Relaxed surfaces of MoTaO4 (P-421m)

Miller indices refer to the conventional cell with roughly a = 4.8 Å, c = 12.0 Å. A slab's termination, or an adsorbate's site, needn't be the most stable one. Unless it was free, the lattice is the bulk crystal's, which may come from another functional.

A (110) slab (12 Mo, 48 O and 12 Ta atoms, net moment 1.2 μB), relaxed in RPBE:
72
Lattice="6.9989 0 0 0 11.9322 0 0 0 25.0021" pbc="T T F"
O 5.249 2.315 7.377
O 5.249 11.324 7.629
O 5.249 5.225 7.785
O 5.249 8.2 7.78
O 0.379 0.809 8.82
O 3.12 0.809 8.82
Mo 5.249 1.096 8.848
O 0.472 3.746 8.794
O 3.028 3.746 8.794
Ta 5.249 9.919 8.83
Mo 5.249 3.509 8.912
O 0.402 6.641 8.923
O 3.098 6.641 8.923
Ta 5.249 6.701 8.935
O 0.238 9.695 8.866
O 3.261 9.695 8.866
Mo 1.75 8.419 9.028
Ta 1.75 2.147 9.071
Mo 1.75 10.997 9.089
Ta 1.75 5.27 9.249
O 5.249 8.142 10.448
O 5.249 11.091 10.385
O 5.249 2.252 10.523
O 5.249 5.229 10.463
O 1.75 2.192 10.924
O 1.75 8.207 11.015
O 1.75 5.17 11.119
O 1.75 11.206 11.085
O 3.869 0.693 12.501
O 6.629 0.693 12.501
Mo 1.75 0.833 12.501
Ta 5.249 2.059 12.501
Mo 1.75 3.488 12.501
O 3.907 3.707 12.501
O 6.592 3.707 12.501
Ta 5.249 5.223 12.501
O 3.778 6.637 12.501
O 6.721 6.637 12.501
Ta 1.75 6.883 12.501
Mo 5.249 8.374 12.501
O 3.703 9.613 12.501
O 6.795 9.613 12.501
Ta 1.75 9.708 12.501
Mo 5.249 10.921 12.501
O 1.75 5.17 13.883
O 1.75 11.206 13.917
O 1.75 8.207 13.987
O 1.75 2.192 14.078
O 5.249 2.252 14.479
O 5.249 5.229 14.539
O 5.249 8.142 14.554
O 5.249 11.091 14.617
Ta 1.75 5.27 15.753
Ta 1.75 2.147 15.932
Mo 1.75 10.997 15.913
Mo 1.75 8.419 15.974
Mo 5.249 3.509 16.09
O 0.402 6.641 16.08
O 3.098 6.641 16.08
Ta 5.249 6.701 16.067
O 0.238 9.695 16.136
O 3.261 9.695 16.136
O 0.379 0.809 16.182
O 3.12 0.809 16.182
Mo 5.249 1.096 16.154
O 0.472 3.746 16.208
O 3.028 3.746 16.208
Ta 5.249 9.919 16.173
O 5.249 5.225 17.217
O 5.249 8.2 17.222
O 5.249 11.324 17.373
O 5.249 2.315 17.625

A (110) slab with H added as an adsorbate (1 H, 12 Mo, 48 O and 12 Ta atoms, net moment 2.5 μB), relaxed in RPBE with the first 48 atoms held:
73
Lattice="6.9989 0 0 0 11.9322 0 0 0 25.0021" pbc="T T F"
O 5.249 2.315 6.127
O 5.249 11.324 6.379
O 5.249 5.225 6.535
O 5.249 8.2 6.53
O 0.472 3.746 7.544
O 3.028 3.746 7.544
O 0.379 0.809 7.57
O 3.12 0.809 7.57
Mo 5.249 1.096 7.598
O 0.238 9.695 7.616
O 3.261 9.695 7.616
Ta 5.249 9.919 7.58
Mo 5.249 3.509 7.662
O 0.402 6.641 7.673
O 3.098 6.641 7.673
Ta 5.249 6.701 7.685
Ta 1.75 2.147 7.821
Mo 1.75 8.419 7.778
Mo 1.75 10.997 7.839
Ta 1.75 5.27 7.999
O 5.249 11.091 9.135
O 5.249 5.229 9.213
O 5.249 8.142 9.198
O 5.249 2.252 9.273
O 1.75 2.192 9.674
O 1.75 8.207 9.765
O 1.75 11.206 9.835
O 1.75 5.17 9.869
O 3.869 0.693 11.251
O 6.629 0.693 11.251
Mo 1.75 0.833 11.251
Ta 5.249 2.059 11.251
Mo 1.75 3.488 11.251
O 3.907 3.707 11.251
O 6.592 3.707 11.251
Ta 5.249 5.223 11.251
O 3.778 6.637 11.251
O 6.721 6.637 11.251
Ta 1.75 6.883 11.251
Mo 5.249 8.374 11.251
O 3.703 9.613 11.251
O 6.795 9.613 11.251
Ta 1.75 9.708 11.251
Mo 5.249 10.921 11.251
O 1.75 5.17 12.633
O 1.75 8.207 12.737
O 1.75 11.206 12.667
O 1.75 2.192 12.828
O 5.257 2.253 13.235
O 5.246 5.206 13.303
O 5.242 8.143 13.346
O 5.252 11.138 13.403
Ta 1.724 5.271 14.503
Ta 1.802 2.145 14.679
Mo 1.747 8.417 14.724
Mo 1.75 11.009 14.672
Mo 5.247 3.533 14.819
O 0.386 6.642 14.836
O 3.091 6.628 14.845
Ta 5.229 6.713 14.82
Mo 5.26 1.042 14.867
O 0.236 9.695 14.888
O 3.257 9.7 14.896
Ta 5.25 9.906 14.921
O 3.122 0.774 14.974
O 0.395 0.855 15.01
O 0.475 3.729 14.985
O 3.022 3.755 14.975
O 5.263 5.202 15.959
O 5.241 8.192 15.997
O 5.27 11.32 16.122
O 5.118 2.314 16.528
H 5.9 2.324 17.108

A (110) slab with H added as an adsorbate (1 H, 12 Mo, 48 O and 12 Ta atoms, net moment 0.5 μB), relaxed in RPBE with the first 48 atoms held:
73
Lattice="6.9989 0 0 0 11.9322 0 0 0 25.0021" pbc="T T F"
O 5.249 2.315 6.127
O 5.249 11.324 6.379
O 5.249 5.225 6.535
O 5.249 8.2 6.53
O 0.472 3.746 7.544
O 3.028 3.746 7.544
O 0.379 0.809 7.57
O 3.12 0.809 7.57
Mo 5.249 1.096 7.598
O 0.238 9.695 7.616
O 3.261 9.695 7.616
Ta 5.249 9.919 7.58
Mo 5.249 3.509 7.662
O 0.402 6.641 7.673
O 3.098 6.641 7.673
Ta 5.249 6.701 7.685
Ta 1.75 2.147 7.821
Mo 1.75 8.419 7.778
Mo 1.75 10.997 7.839
Ta 1.75 5.27 7.999
O 5.249 11.091 9.135
O 5.249 5.229 9.213
O 5.249 8.142 9.198
O 5.249 2.252 9.273
O 1.75 2.192 9.674
O 1.75 8.207 9.765
O 1.75 11.206 9.835
O 1.75 5.17 9.869
O 3.869 0.693 11.251
O 6.629 0.693 11.251
Mo 1.75 0.833 11.251
Ta 5.249 2.059 11.251
Mo 1.75 3.488 11.251
O 3.907 3.707 11.251
O 6.592 3.707 11.251
Ta 5.249 5.223 11.251
O 3.778 6.637 11.251
O 6.721 6.637 11.251
Ta 1.75 6.883 11.251
Mo 5.249 8.374 11.251
O 3.703 9.613 11.251
O 6.795 9.613 11.251
Ta 1.75 9.708 11.251
Mo 5.249 10.921 11.251
O 1.75 5.17 12.633
O 1.75 8.207 12.737
O 1.75 11.206 12.667
O 1.75 2.192 12.828
O 5.249 2.271 13.227
O 5.249 8.143 13.215
O 5.249 5.237 13.287
O 5.249 11.118 13.332
Ta 1.75 5.342 14.502
Ta 1.75 2.194 14.681
Mo 1.75 11.049 14.69
Mo 5.249 3.558 14.825
O 0.389 6.678 14.795
O 3.111 6.678 14.795
Ta 5.249 6.722 14.81
Mo 1.75 8.542 14.844
O 0.213 9.755 14.813
O 3.287 9.755 14.813
Mo 5.249 1.153 14.924
O 0.477 3.784 14.949
O 3.023 3.784 14.949
Ta 5.249 9.989 14.923
O 0.375 0.862 14.953
O 3.125 0.862 14.953
O 5.249 8.25 15.909
O 5.249 5.27 15.969
O 5.249 11.388 16.127
O 5.249 2.357 16.381
H 1.75 8.392 16.571

A (110) slab with H added as an adsorbate (1 H, 12 Mo, 48 O and 12 Ta atoms, net moment 0.5 μB), relaxed in RPBE with the first 48 atoms held:
73
Lattice="6.9989 0 0 0 11.9322 0 0 0 25.0021" pbc="T T F"
O 5.249 2.315 6.127
O 5.249 11.324 6.379
O 5.249 5.225 6.535
O 5.249 8.2 6.53
O 0.472 3.746 7.544
O 3.028 3.746 7.544
O 0.379 0.809 7.57
O 3.12 0.809 7.57
Mo 5.249 1.096 7.598
O 0.238 9.695 7.616
O 3.261 9.695 7.616
Ta 5.249 9.919 7.58
Mo 5.249 3.509 7.662
O 0.402 6.641 7.673
O 3.098 6.641 7.673
Ta 5.249 6.701 7.685
Ta 1.75 2.147 7.821
Mo 1.75 8.419 7.778
Mo 1.75 10.997 7.839
Ta 1.75 5.27 7.999
O 5.249 11.091 9.135
O 5.249 5.229 9.213
O 5.249 8.142 9.198
O 5.249 2.252 9.273
O 1.75 2.192 9.674
O 1.75 8.207 9.765
O 1.75 11.206 9.835
O 1.75 5.17 9.869
O 3.869 0.693 11.251
O 6.629 0.693 11.251
Mo 1.75 0.833 11.251
Ta 5.249 2.059 11.251
Mo 1.75 3.488 11.251
O 3.907 3.707 11.251
O 6.592 3.707 11.251
Ta 5.249 5.223 11.251
O 3.778 6.637 11.251
O 6.721 6.637 11.251
Ta 1.75 6.883 11.251
Mo 5.249 8.374 11.251
O 3.703 9.613 11.251
O 6.795 9.613 11.251
Ta 1.75 9.708 11.251
Mo 5.249 10.921 11.251
O 1.75 5.17 12.633
O 1.75 8.207 12.737
O 1.75 11.206 12.667
O 1.75 2.192 12.828
O 5.249 2.243 13.238
O 5.249 5.242 13.349
O 5.249 8.117 13.348
O 5.249 11.079 13.43
Ta 1.75 5.259 14.5
Ta 1.75 2.157 14.686
Ta 5.249 6.803 14.716
Mo 1.75 8.422 14.734
Mo 1.75 11.001 14.666
Mo 5.249 3.508 14.844
O 0.38 6.638 14.827
O 3.12 6.638 14.827
O 0.382 0.812 14.937
O 3.118 0.812 14.937
Mo 5.249 1.111 14.937
O 0.233 9.695 14.928
O 3.266 9.695 14.928
O 0.467 3.759 14.992
O 3.032 3.759 14.992
Ta 5.249 9.973 15.002
O 5.249 8.189 16.003
O 5.249 5.233 16.12
O 5.249 11.355 16.209
O 5.249 2.316 16.406
H 5.249 5.202 17.086
